Relaxed structures from a DFT study of these cases:
- an O vacancy with added H near the interface of amorphous Al2O3 on bixbyite In2O3(001)
- an O vacancy near the interface of amorphous Al2O3 on bixbyite In2O3(001)

They can include metastable forms and reference structures, such as a clean host or a free molecule. Learned potentials proposed many of the starting structures, and made any amorphous part.

A periodic cell (Al44HIn48O137, charge +3), relaxed in r2SCAN:
230
Lattice="10.1571 0 0 0 10.1571 0 0 0 26.5713" pbc="T T T"
O 6.551 3.991 0.15
O 1.981 4.614 0.327
O 3.889 9.463 0.298
In 2.684 7.804 0.789
In -0.001 4.996 0.897
In 0.165 9.804 1
In 7.878 2.659 1.117
In 5.266 5.362 1.124
In 7.507 7.739 1.062
In 5.273 0.569 1.224
In 2.689 2.744 1.174
O 9.286 1.198 2.083
O 6.246 9.076 2.12
O 0.978 6.391 2.2
O 3.927 6.778 2.188
O 4.197 4.016 2.324
O 8.967 8.65 2.421
O 1.674 9.105 2.355
O 3.663 1.294 2.546
O 8.796 4.106 2.46
O 6.728 6.287 2.471
O 6.485 1.724 2.639
O 1.458 3.476 2.743
In 2.552 5.247 2.939
In 7.766 0.097 3.293
In 9.958 2.608 3.623
In 5.497 7.709 3.587
In 0.342 7.812 3.553
In 4.902 2.621 3.783
In 2.668 0.029 3.903
In 7.82 5.193 3.968
O 3.988 8.605 4.739
O 1.282 1.51 4.762
O 6.466 3.661 4.804
O 9.189 6.724 4.817
O 6.775 9.137 4.843
O 8.708 1.208 4.857
O 2.018 5.945 4.981
O 3.701 4 5.224
O 6.366 6.434 5.179
O 1.233 8.927 5.166
O 4.065 1.226 5.274
O 9.208 3.947 5.277
H 2.635 5.22 5.311
In 2.541 2.509 6.104
In 0.098 0.383 6.182
In 7.746 2.618 6.204
In 5.327 4.949 6.167
In 2.684 7.723 6.215
In 7.769 7.737 6.189
In 5.235 9.885 6.199
In 0.103 5.472 6.261
O 6.311 1.313 7.202
O 1.421 3.992 7.237
O 9.17 9.047 7.176
O 4.056 6.236 7.27
O 1.687 1.196 7.54
O 8.681 6.264 7.546
O 3.646 9.1 7.538
O 9.102 1.683 7.625
O 6.596 4.059 7.603
O 1.261 6.803 7.573
O 6.41 8.685 7.618
In 7.757 0.099 8.424
In 2.518 5.39 8.558
In 0.489 2.644 8.782
In 4.883 7.771 8.806
In 9.921 7.76 8.799
In 5.722 2.594 8.896
In 2.679 0.127 9.093
In 7.747 5.224 9.142
O 3.996 1.828 9.763
O 9.115 3.639 9.854
O 6.417 6.801 9.872
O 1.347 8.719 9.868
O 8.739 9.18 9.945
O 6.844 1.201 10
O 1.697 4.117 9.98
O 3.626 6.422 9.996
O 1.29 1.339 10.333
O 6.397 4.036 10.35
O 9.194 6.406 10.327
O 4.101 9.202 10.312
In 7.841 2.698 11.348
In 7.744 7.781 11.343
In 0.139 9.985 11.335
In 5.198 0.521 11.391
In 2.69 2.682 11.358
In 0.135 4.88 11.354
In 5.273 5.606 11.352
In 2.698 7.858 11.363
O 4.134 4.04 12.16
O 6.299 9.123 12.25
O 1.244 6.446 12.338
O 9.216 1.369 12.386
O 6.426 1.822 12.631
O 6.829 6.351 12.636
O 1.365 3.652 12.745
O 8.77 4.127 12.674
O 4.049 6.885 12.699
O 9.124 8.759 12.66
O 1.702 9.223 12.667
O 3.641 1.316 12.797
In 2.725 5.286 13.407
In 7.695 0.137 13.46
In 4.943 2.772 13.873
In 0.433 7.734 13.857
In 10.009 2.752 13.977
In 5.512 7.757 13.989
In 7.896 5.325 14.215
In 2.553 0.108 14.313
O 3.848 4.292 14.817
O 8.937 7.003 14.911
O 6.99 8.975 14.892
O 4.164 9.097 15
O 1.084 1.464 15.113
O 6.735 3.599 15.083
O 8.697 1.156 15.196
O 5.824 1.276 15.168
O 2.121 6.341 15.23
O 6.104 6.158 15.279
O 9.381 4.199 15.385
O 1.117 8.965 15.439
Al 7.271 2.03 15.796
Al 8.018 8.109 15.964
Al 4.783 0.208 16.075
Al 10.155 0.212 16.126
O 3.355 1.231 16.28
Al 6.04 4.745 16.283
Al 3.11 4.979 16.304
O 1.65 3.936 16.458
Al 1.74 7.355 16.688
Al 1.926 2.151 16.786
Al 0.092 4.811 16.789
O 9.142 9.096 16.933
O 4.643 4.104 17.152
O 0.195 6.543 17.257
O 7.496 4.891 17.387
O 7.056 7.637 17.351
O 5.652 9.993 17.522
O 0.623 1.135 17.561
O 7.338 2.114 17.552
O 3.05 6.261 17.587
O 1.459 8.594 17.987
Al 8.04 3.503 18.446
O 9.809 3.99 18.401
Al 7.484 6.325 18.4
Al 9.863 8.145 18.352
O 2.433 2.833 18.538
Al 5.885 8.438 18.481
Al 4.159 3.244 18.609
Al 6.537 0.881 18.707
O 4.199 8.229 18.95
O 5.963 6.517 19.242
Al 0.738 0.734 19.301
Al 3.804 6.429 19.299
Al 2.595 8.783 19.298
O 5.011 1.842 19.382
O 8.792 6.977 19.435
Al 1.111 3.603 19.5
O 6.843 9.441 19.566
O 9.75 9.531 19.635
O 6.916 3.948 19.712
O 4.208 4.601 19.716
O 2.437 0.304 19.788
O 7.714 1.481 20.018
O 2.196 7.27 20.103
O 0.288 2.197 20.237
Al 5.905 5.298 20.604
O 1.828 4.729 20.673
Al 8.229 9.887 20.651
Al 3.937 1.038 20.77
Al 6.511 2.583 20.911
O 4.378 6.354 21.205
Al 8.5 6.841 21.237
Al 1.539 6.338 21.424
Al 3.632 4.25 21.521
O 3.099 2.449 21.564
O 5.559 1.224 21.724
Al 9.337 2.309 21.667
O 7.25 5.741 21.711
O 5.45 3.941 21.788
O 7.858 8.426 21.788
O 3.732 9.497 21.774
O 9.153 0.566 22.042
O 9.997 6.185 21.962
O 7.801 3.005 22.087
Al 3.992 7.739 22.2
O 0.239 3.403 22.64
O 2.348 7.304 22.737
O 1.472 0.972 23.01
Al 1.933 2.836 22.975
Al 6.906 4.247 23.057
O 2.853 4.476 23.142
Al 2.92 0 23.181
Al 6.912 8.326 23.32
Al 10.144 0.062 23.398
Al 9.944 4.998 23.371
Al 5.705 1.197 23.463
O 5.196 7.761 23.521
O 0.107 8.547 23.925
O 6.862 10.031 23.983
O 4.08 0.934 24.117
O 8.408 4.71 24.125
O 6.162 2.728 24.165
O 6.067 5.368 24.167
O 7.924 7.391 24.398
Al 1.73 7.645 24.433
O 0.856 5.855 24.541
O 2.511 9.286 24.614
O 9.47 1.011 24.801
O 1.725 3.053 24.776
Al 4.847 6.418 24.871
Al 2.426 4.818 25.081
Al 7.469 5.812 25.202
O 3.127 6.785 25.337
Al 7.889 0.34 25.362
Al 9.429 7.767 25.351
Al 0.451 2.179 25.585
Al 5.328 3.249 25.61
Al 3.218 0.448 25.705
O 4.211 4.634 25.665
O 6.037 6.768 26.266
O 0.851 8.042 26.315
O 8.582 9.126 26.287
O 4.224 1.987 26.438
O 6.93 1.154 26.531
O 8.762 6.34 26.491
O 1.576 1.091 26.554
O 9.591 3.181 26.555

A periodic cell (Al44HIn48O137, charge +2, net moment 1 μB), relaxed in r2SCAN:
230
Lattice="10.1571 0 0 0 10.1571 0 0 0 26.5713" pbc="T T T"
O 6.573 3.996 0.128
O 1.984 4.598 0.281
O 3.883 9.432 0.308
In 2.673 7.759 0.839
In 0.043 4.968 0.957
In 0.182 9.799 1.011
In 7.89 2.654 1.119
In 5.29 5.362 1.132
In 7.532 7.724 1.079
In 5.276 0.546 1.225
In 2.701 2.753 1.153
O 9.302 1.195 2.085
O 6.266 9.065 2.12
O 1.077 6.389 2.211
O 3.955 6.753 2.225
O 4.212 3.987 2.265
O 8.995 8.637 2.423
O 1.686 9.111 2.367
O 3.66 1.295 2.529
O 8.791 4.105 2.466
O 6.743 6.283 2.477
O 6.498 1.711 2.622
O 1.424 3.513 2.68
In 2.619 5.205 3.049
In 7.787 0.093 3.299
In 9.974 2.616 3.641
In 5.503 7.708 3.608
In 0.372 7.798 3.567
In 4.917 2.62 3.756
In 2.67 0.058 3.919
In 7.817 5.193 3.989
O 3.988 8.631 4.745
O 1.319 1.565 4.788
O 6.455 3.657 4.796
O 9.189 6.739 4.817
O 6.783 9.141 4.838
O 8.726 1.218 4.854
O 1.961 6.01 5.014
O 3.66 4.076 5.071
O 6.363 6.427 5.19
O 1.234 8.96 5.169
O 4.089 1.259 5.259
O 9.207 3.966 5.271
H 2.574 5.302 5.361
In 2.612 2.554 6.149
In 0.117 0.415 6.197
In 7.753 2.636 6.209
In 5.296 4.928 6.172
In 2.674 7.766 6.246
In 7.767 7.751 6.195
In 5.24 9.905 6.198
In 0.087 5.492 6.288
O 6.317 1.326 7.183
O 1.397 4.007 7.225
O 4.059 6.285 7.241
O 9.173 9.07 7.177
O 3.649 9.142 7.548
O 1.697 1.214 7.556
O 9.109 1.698 7.625
O 6.662 4.082 7.574
O 8.683 6.3 7.558
O 1.276 6.805 7.611
O 6.409 8.702 7.617
In 7.747 0.131 8.42
In 2.57 5.345 8.536
In 5.624 2.645 8.838
In 0.488 2.66 8.781
In 4.878 7.782 8.797
In 9.919 7.774 8.799
In 2.671 0.139 9.112
In 7.739 5.232 9.132
O 3.991 1.784 9.856
O 9.109 3.655 9.857
O 6.412 6.815 9.869
O 1.332 8.735 9.884
O 8.721 9.2 9.946
O 6.804 1.255 9.961
O 1.692 4.12 9.989
O 3.626 6.419 9.993
O 1.263 1.351 10.347
O 6.371 4.051 10.331
O 9.182 6.422 10.335
O 4.091 9.184 10.32
In 7.81 2.708 11.317
In 0.125 4.886 11.344
In 5.259 5.61 11.336
In 7.728 7.792 11.329
In 0.121 9.994 11.331
In 5.187 0.539 11.364
In 2.671 2.683 11.372
In 2.686 7.852 11.353
O 4.124 4.045 12.172
O 6.284 9.139 12.243
O 1.233 6.446 12.345
O 9.192 1.378 12.384
O 6.417 1.829 12.629
O 6.812 6.364 12.636
O 8.754 4.128 12.667
O 4.036 6.888 12.704
O 9.106 8.768 12.661
O 1.687 9.22 12.671
O 3.627 1.321 12.828
O 1.353 3.66 12.761
In 7.676 0.147 13.449
In 2.722 5.288 13.409
In 0.417 7.745 13.842
In 4.934 2.774 13.866
In 9.991 2.75 13.964
In 5.506 7.762 13.975
In 7.888 5.329 14.201
In 2.549 0.104 14.307
O 3.857 4.303 14.827
O 8.932 7.002 14.911
O 6.981 8.98 14.888
O 4.155 9.091 15.011
O 1.075 1.461 15.115
O 6.731 3.599 15.082
O 8.689 1.154 15.199
O 5.813 1.28 15.176
O 2.12 6.331 15.241
O 6.106 6.167 15.282
O 9.374 4.197 15.384
O 1.111 8.956 15.443
Al 7.263 2.03 15.794
Al 8.007 8.108 15.956
Al 4.775 0.207 16.077
Al 10.146 0.211 16.12
O 3.349 1.226 16.297
Al 6.028 4.745 16.271
Al 3.104 4.982 16.305
O 1.646 3.933 16.462
Al 1.733 7.36 16.68
Al 1.917 2.146 16.781
Al 0.089 4.811 16.781
O 9.134 9.093 16.931
O 4.641 4.103 17.157
O 0.191 6.542 17.257
O 7.486 4.89 17.383
O 7.052 7.638 17.351
O 5.649 9.99 17.524
O 0.616 1.129 17.561
O 7.336 2.109 17.553
O 3.045 6.259 17.593
O 1.453 8.59 17.99
Al 9.857 8.139 18.346
Al 8.034 3.506 18.436
O 9.803 3.989 18.396
Al 7.479 6.323 18.394
O 2.428 2.826 18.538
Al 5.879 8.434 18.48
Al 4.154 3.235 18.606
Al 6.537 0.875 18.707
O 4.196 8.224 18.952
O 5.96 6.51 19.24
Al 0.735 0.725 19.297
Al 3.801 6.422 19.3
Al 2.59 8.774 19.301
O 5.009 1.834 19.383
O 8.787 6.972 19.431
Al 1.105 3.598 19.494
O 6.839 9.433 19.569
O 9.745 9.524 19.633
O 6.914 3.937 19.709
O 4.207 4.592 19.716
O 2.434 0.296 19.789
O 7.712 1.468 20.021
O 2.194 7.262 20.106
O 0.284 2.189 20.23
Al 5.905 5.29 20.602
O 1.827 4.723 20.663
Al 8.226 9.877 20.655
Al 3.94 1.026 20.771
Al 6.51 2.574 20.911
O 4.38 6.348 21.203
Al 8.503 6.831 21.234
Al 1.546 6.327 21.431
Al 3.633 4.237 21.514
O 3.102 2.438 21.557
O 5.562 1.214 21.725
Al 9.335 2.298 21.663
O 7.254 5.73 21.703
O 5.451 3.933 21.786
O 7.861 8.413 21.792
O 3.737 9.487 21.77
O 9.155 0.555 22.042
O 9.999 6.176 21.956
O 7.801 2.996 22.083
Al 3.999 7.73 22.206
O 0.238 3.396 22.625
O 2.354 7.3 22.739
O 1.475 0.956 22.993
Al 1.93 2.823 22.963
Al 6.911 4.236 23.061
O 2.845 4.47 23.123
Al 2.924 10.146 23.18
Al 6.924 8.305 23.332
Al 10.148 0.05 23.4
Al 9.947 4.989 23.368
Al 5.713 1.18 23.466
O 5.205 7.751 23.522
O 0.111 8.538 23.93
O 6.874 10.016 23.985
O 4.089 0.913 24.115
O 8.416 4.691 24.124
O 6.167 2.717 24.158
O 6.084 5.365 24.162
O 7.937 7.368 24.407
Al 1.74 7.634 24.445
O 0.864 5.851 24.523
O 2.514 9.276 24.61
O 9.476 1.006 24.797
O 1.725 3.037 24.754
Al 4.855 6.396 24.879
Al 2.431 4.809 25.065
Al 7.482 5.784 25.222
O 3.137 6.77 25.335
Al 7.901 0.327 25.368
Al 9.441 7.748 25.363
Al 0.458 2.173 25.588
Al 5.339 3.233 25.611
O 4.222 4.615 25.637
Al 3.224 0.422 25.712
O 6.049 6.756 26.267
O 0.866 8.029 26.315
O 8.595 9.115 26.289
O 4.237 1.966 26.428
O 1.585 1.081 26.545
O 6.935 1.151 26.523
O 8.785 6.319 26.506
O 9.602 3.176 26.559

A periodic cell (Al44HIn48O137, charge +2, net moment 1 μB), relaxed in r2SCAN:
230
Lattice="10.1571 0 0 0 10.1571 0 0 0 26.5713" pbc="T T T"
O 6.55 3.985 0.148
O 1.974 4.54 0.219
O 3.868 9.409 0.329
In 2.655 7.704 0.876
In 0.08 4.956 0.959
In 0.203 9.77 1.033
In 7.885 2.652 1.111
In 5.27 5.368 1.147
In 7.571 7.7 1.097
In 5.273 0.527 1.222
In 2.71 2.785 1.166
O 9.307 1.186 2.078
O 1.155 6.384 2.126
O 6.298 9.06 2.112
O 4.191 4.004 2.273
O 3.971 6.751 2.286
O 1.703 9.096 2.391
O 3.658 1.296 2.534
O 8.779 4.107 2.464
O 6.74 6.284 2.482
O 9.046 8.599 2.451
O 6.504 1.695 2.626
O 1.413 3.565 2.673
In 2.624 5.215 3.25
In 7.817 0.068 3.275
In 9.976 2.633 3.605
In 0.462 7.719 3.61
In 5.488 7.732 3.591
In 4.916 2.615 3.728
In 2.649 0.082 3.923
In 7.808 5.214 3.974
O 3.998 8.676 4.748
O 8.742 1.214 4.834
O 1.308 1.623 4.777
O 6.434 3.671 4.796
O 9.101 6.777 4.808
O 6.768 9.191 4.844
O 1.745 6.303 4.87
O 3.634 4.072 4.975
O 6.322 6.458 5.197
O 1.233 9.059 5.196
O 4.073 1.3 5.281
O 9.213 3.996 5.264
In 2.585 2.617 6.11
In 7.779 2.609 6.125
In 5.192 4.957 6.079
In 0.132 0.443 6.193
In 0.17 5.554 6.189
In 2.656 7.746 6.183
In 7.753 7.803 6.173
In 5.21 9.94 6.19
H 7.564 5.05 7.006
O 6.303 1.44 7.184
O 1.405 4.043 7.222
O 9.156 9.105 7.187
O 4.057 6.284 7.25
O 6.936 4.372 7.366
O 8.679 6.301 7.541
O 3.622 9.135 7.537
O 1.707 1.269 7.555
O 9.101 1.728 7.616
O 1.27 6.836 7.627
O 6.394 8.77 7.617
In 7.741 0.174 8.42
In 2.549 5.377 8.53
In 5.513 2.634 8.831
In 0.487 2.693 8.766
In 4.864 7.803 8.776
In 9.915 7.812 8.781
In 2.642 0.139 9.096
In 7.796 5.309 9.249
O 6.757 1.277 9.947
O 3.941 1.752 9.901
O 9.107 3.681 9.873
O 6.41 6.855 9.873
O 1.315 8.756 9.891
O 8.703 9.228 9.949
O 1.688 4.138 9.99
O 3.619 6.435 9.988
O 6.336 4.068 10.211
O 1.226 1.371 10.34
O 4.077 9.184 10.313
O 9.215 6.475 10.366
In 7.787 2.709 11.293
In 5.233 5.626 11.316
In 7.713 7.836 11.345
In 0.106 10.013 11.337
In 5.153 0.54 11.375
In 2.643 2.685 11.383
In 0.135 4.894 11.363
In 2.675 7.867 11.351
O 4.12 4.052 12.156
O 6.262 9.157 12.259
O 9.163 1.394 12.381
O 1.233 6.458 12.353
O 6.393 1.852 12.61
O 8.729 4.136 12.647
O 6.801 6.361 12.61
O 4.027 6.898 12.699
O 9.092 8.793 12.673
O 1.675 9.233 12.67
O 3.608 1.331 12.841
O 1.34 3.669 12.77
In 2.72 5.3 13.414
In 7.65 0.167 13.464
In 0.406 7.756 13.845
In 4.921 2.779 13.87
In 9.972 2.751 13.965
In 5.491 7.762 13.982
In 7.871 5.33 14.192
In 2.536 0.109 14.316
O 3.841 4.298 14.823
O 8.919 7.002 14.899
O 6.972 8.972 14.887
O 4.145 9.091 15.01
O 1.059 1.465 15.113
O 6.718 3.597 15.084
O 8.677 1.158 15.2
O 5.814 1.269 15.159
O 2.122 6.335 15.243
O 6.094 6.158 15.27
O 9.36 4.202 15.372
O 1.1 8.963 15.441
Al 7.251 2.032 15.799
Al 8.001 8.105 15.957
Al 4.77 0.206 16.074
Al 10.138 0.211 16.123
O 3.344 1.231 16.28
Al 6.025 4.745 16.278
Al 3.095 4.974 16.31
O 1.632 3.931 16.453
Al 1.728 7.345 16.693
Al 1.91 2.147 16.782
Al 0.074 4.805 16.779
O 9.126 9.091 16.929
O 4.634 4.097 17.154
O 0.177 6.537 17.248
O 7.043 7.63 17.346
O 7.482 4.887 17.384
O 5.644 9.988 17.519
O 0.613 1.124 17.559
O 7.322 2.108 17.553
O 3.033 6.247 17.599
O 1.445 8.58 17.991
Al 9.847 8.139 18.349
Al 8.025 3.498 18.444
O 9.794 3.982 18.39
Al 7.474 6.319 18.398
O 2.421 2.827 18.529
Al 5.871 8.428 18.479
Al 4.149 3.232 18.61
Al 6.526 0.871 18.711
O 4.186 8.22 18.942
O 5.952 6.507 19.236
Al 0.729 0.721 19.3
Al 3.793 6.419 19.309
Al 2.582 8.768 19.305
O 4.999 1.826 19.38
O 8.781 6.972 19.429
Al 1.098 3.596 19.494
O 6.83 9.429 19.566
O 9.735 9.522 19.63
O 6.902 3.934 19.708
O 4.202 4.589 19.716
O 2.427 0.291 19.784
O 7.702 1.467 20.018
O 2.188 7.258 20.11
O 0.274 2.186 20.224
Al 5.9 5.291 20.608
O 1.823 4.722 20.655
Al 8.217 9.873 20.658
Al 3.936 1.014 20.775
Al 6.502 2.573 20.917
O 4.38 6.353 21.199
Al 8.501 6.829 21.238
Al 1.547 6.322 21.443
O 3.096 2.432 21.541
Al 3.627 4.224 21.511
O 5.557 1.212 21.73
Al 9.326 2.293 21.662
O 7.253 5.726 21.698
O 5.444 3.931 21.787
O 7.853 8.41 21.791
O 3.735 9.483 21.769
O 9.146 0.551 22.039
O 9.997 6.171 21.953
O 7.794 2.993 22.083
Al 4 7.727 22.215
O 0.232 3.393 22.608
O 2.357 7.295 22.747
Al 1.916 2.802 22.945
O 1.472 0.936 22.96
Al 6.907 4.229 23.072
O 2.833 4.457 23.109
Al 2.924 10.139 23.187
Al 6.921 8.305 23.339
Al 10.147 0.042 23.396
Al 9.945 4.981 23.367
Al 5.711 1.175 23.475
O 5.204 7.751 23.527
O 0.108 8.53 23.923
O 6.878 10.015 23.989
O 4.089 0.903 24.124
O 8.414 4.687 24.124
O 6.163 2.716 24.162
O 6.089 5.374 24.158
O 7.938 7.37 24.41
O 0.873 5.836 24.509
Al 1.742 7.627 24.462
O 2.507 9.275 24.615
O 1.72 2.997 24.724
O 9.481 0.998 24.795
Al 4.853 6.385 24.892
Al 2.43 4.778 25.036
Al 7.484 5.788 25.224
O 3.14 6.766 25.348
Al 7.908 0.319 25.376
Al 9.443 7.75 25.364
Al 0.463 2.162 25.601
Al 5.332 3.219 25.622
O 4.222 4.604 25.612
Al 3.214 0.406 25.733
O 6.052 6.743 26.278
O 0.87 8.023 26.301
O 8.601 9.11 26.303
O 4.234 1.954 26.439
O 6.932 1.144 26.521
O 8.794 6.309 26.502
O 1.583 1.073 26.563
O 9.598 3.169 26.562

A periodic cell (Al44HIn48O137, charge +2, net moment 1 μB), relaxed in r2SCAN:
230
Lattice="10.1571 0 0 0 10.1571 0 0 0 26.5713" pbc="T T T"
O 6.539 3.981 0.162
O 1.966 4.539 0.219
O 3.863 9.411 0.327
In 2.652 7.705 0.875
In 0.075 4.958 0.963
In 0.196 9.777 1.034
In 7.882 2.65 1.116
In 7.565 7.702 1.105
In 5.273 0.522 1.214
In 2.703 2.793 1.174
In 5.27 5.37 1.159
O 9.302 1.189 2.092
O 1.159 6.383 2.128
O 6.29 9.059 2.119
O 4.184 4.012 2.289
O 3.968 6.756 2.294
O 1.699 9.099 2.389
O 3.654 1.3 2.525
O 8.779 4.112 2.463
O 6.736 6.285 2.505
O 9.039 8.606 2.451
O 6.498 1.685 2.618
O 1.415 3.574 2.695
In 7.811 0.072 3.295
In 2.627 5.228 3.275
In 9.962 2.641 3.617
In 0.451 7.718 3.598
In 5.48 7.729 3.599
In 4.919 2.609 3.715
In 2.639 0.101 3.911
In 7.814 5.208 3.986
O 1.301 1.632 4.777
O 6.479 3.637 4.763
O 9.095 6.77 4.794
O 3.987 8.693 4.76
O 6.769 9.154 4.846
O 8.713 1.237 4.855
O 1.74 6.33 4.888
O 3.655 4.089 5.01
O 6.276 6.438 5.247
O 1.193 9.091 5.171
O 4.071 1.317 5.274
O 9.218 3.994 5.274
In 2.576 2.623 6.111
In 5.286 4.786 6.126
In 0.102 0.466 6.191
In 7.776 2.651 6.199
In 0.161 5.554 6.196
In 2.581 7.841 6.19
In 7.772 7.77 6.184
In 5.221 9.956 6.184
H 4.982 7.002 6.447
O 4.319 6.573 7.038
O 6.311 1.36 7.187
O 1.382 4.04 7.229
O 9.177 9.091 7.185
O 8.735 6.32 7.544
O 1.692 1.281 7.553
O 9.097 1.716 7.637
O 6.668 4.094 7.566
O 1.353 6.812 7.643
O 6.403 8.741 7.609
O 3.624 9.182 7.552
In 7.749 0.147 8.418
In 2.539 5.294 8.558
In 0.47 2.677 8.785
In 5.624 2.664 8.841
In 9.928 7.782 8.786
In 4.896 7.906 8.855
In 2.65 0.177 9.096
In 7.751 5.262 9.105
O 3.984 1.81 9.85
O 9.093 3.671 9.855
O 3.644 6.439 9.884
O 6.413 6.846 9.863
O 1.323 8.755 9.879
O 8.718 9.212 9.946
O 6.794 1.266 9.963
O 1.656 4.124 10.024
O 1.252 1.363 10.349
O 6.377 4.077 10.312
O 9.18 6.437 10.333
O 4.059 9.223 10.347
In 7.802 2.722 11.313
In 5.262 5.619 11.313
In 7.731 7.806 11.331
In 2.659 7.86 11.334
In 0.11 10.005 11.334
In 5.177 0.569 11.375
In 2.655 2.691 11.383
In 0.1 4.897 11.358
O 4.114 4.064 12.154
O 6.277 9.157 12.234
O 1.228 6.459 12.333
O 9.179 1.391 12.382
O 6.407 1.853 12.628
O 6.802 6.376 12.63
O 8.736 4.137 12.671
O 4.028 6.895 12.652
O 9.1 8.779 12.666
O 1.679 9.228 12.668
O 3.617 1.338 12.83
O 1.34 3.672 12.773
In 2.715 5.3 13.402
In 7.665 0.157 13.453
In 0.412 7.751 13.848
In 4.925 2.787 13.872
In 9.979 2.756 13.972
In 5.496 7.765 13.959
In 7.871 5.335 14.206
In 2.538 0.111 14.309
O 3.842 4.31 14.817
O 8.921 7.007 14.904
O 6.971 8.978 14.881
O 4.15 9.093 14.992
O 1.062 1.464 15.113
O 6.716 3.603 15.086
O 8.677 1.159 15.197
O 5.809 1.279 15.166
O 2.113 6.343 15.23
O 6.085 6.166 15.273
O 9.357 4.201 15.384
O 1.103 8.964 15.442
Al 7.252 2.034 15.797
Al 7.997 8.111 15.955
Al 4.771 0.204 16.068
Al 10.138 0.213 16.122
O 3.34 1.224 16.278
Al 6.019 4.752 16.279
Al 3.093 4.979 16.304
O 1.633 3.934 16.451
Al 1.725 7.353 16.687
Al 1.91 2.147 16.782
Al 0.076 4.807 16.784
O 9.125 9.094 16.928
O 4.628 4.099 17.151
O 0.18 6.54 17.25
O 7.041 7.635 17.346
O 7.476 4.891 17.385
O 5.642 9.99 17.517
O 0.611 1.127 17.559
O 7.323 2.111 17.552
O 3.033 6.255 17.589
O 1.442 8.585 17.991
Al 9.846 8.141 18.349
Al 8.023 3.503 18.443
O 9.793 3.987 18.394
Al 7.47 6.324 18.398
O 2.419 2.829 18.529
Al 5.868 8.433 18.478
Al 4.146 3.235 18.61
Al 6.524 0.875 18.709
O 4.183 8.224 18.941
O 5.948 6.51 19.235
Al 0.726 0.723 19.3
Al 3.792 6.423 19.305
Al 2.58 8.771 19.305
O 4.997 1.829 19.379
O 8.778 6.974 19.429
Al 1.096 3.597 19.497
O 6.827 9.433 19.566
O 9.732 9.524 19.63
O 6.9 3.937 19.709
O 4.199 4.593 19.714
O 2.425 0.293 19.785
O 7.699 1.47 20.02
O 2.186 7.258 20.108
O 0.271 2.188 20.225
Al 5.897 5.294 20.608
O 1.82 4.724 20.657
Al 8.213 9.876 20.659
Al 3.933 1.017 20.776
Al 6.498 2.576 20.918
O 4.377 6.356 21.199
Al 8.498 6.832 21.238
Al 1.544 6.325 21.442
O 3.092 2.435 21.54
Al 3.623 4.229 21.511
O 5.553 1.216 21.731
Al 9.321 2.295 21.662
O 7.25 5.729 21.7
O 5.44 3.935 21.787
O 7.849 8.412 21.791
O 3.732 9.485 21.771
O 9.143 0.553 22.04
O 9.994 6.174 21.953
O 7.789 2.995 22.086
Al 3.998 7.728 22.217
O 0.227 3.395 22.607
O 2.353 7.298 22.747
Al 1.912 2.804 22.943
O 1.47 0.938 22.958
Al 6.902 4.232 23.075
O 2.83 4.459 23.111
Al 2.921 10.141 23.188
Al 6.916 8.308 23.339
Al 10.145 0.044 23.396
Al 9.942 4.984 23.367
Al 5.707 1.18 23.477
O 5.2 7.752 23.531
O 0.103 8.531 23.925
O 6.874 10.019 23.988
O 4.085 0.905 24.126
O 8.412 4.692 24.126
O 6.157 2.721 24.165
O 6.087 5.377 24.164
O 7.932 7.377 24.415
O 0.871 5.837 24.51
Al 1.738 7.63 24.464
O 2.499 9.28 24.616
O 1.716 2.998 24.723
O 9.478 1 24.794
Al 4.848 6.386 24.899
Al 2.425 4.777 25.035
Al 7.482 5.795 25.224
Al 7.905 0.321 25.374
O 3.136 6.772 25.352
Al 9.438 7.756 25.369
Al 0.459 2.164 25.602
Al 5.325 3.221 25.627
O 4.216 4.608 25.615
Al 3.206 0.412 25.734
O 6.049 6.742 26.287
O 0.864 8.026 26.304
O 8.596 9.115 26.306
O 4.226 1.958 26.442
O 6.928 1.148 26.517
O 8.789 6.313 26.507
O 1.577 1.077 26.567
O 9.594 3.169 26.565
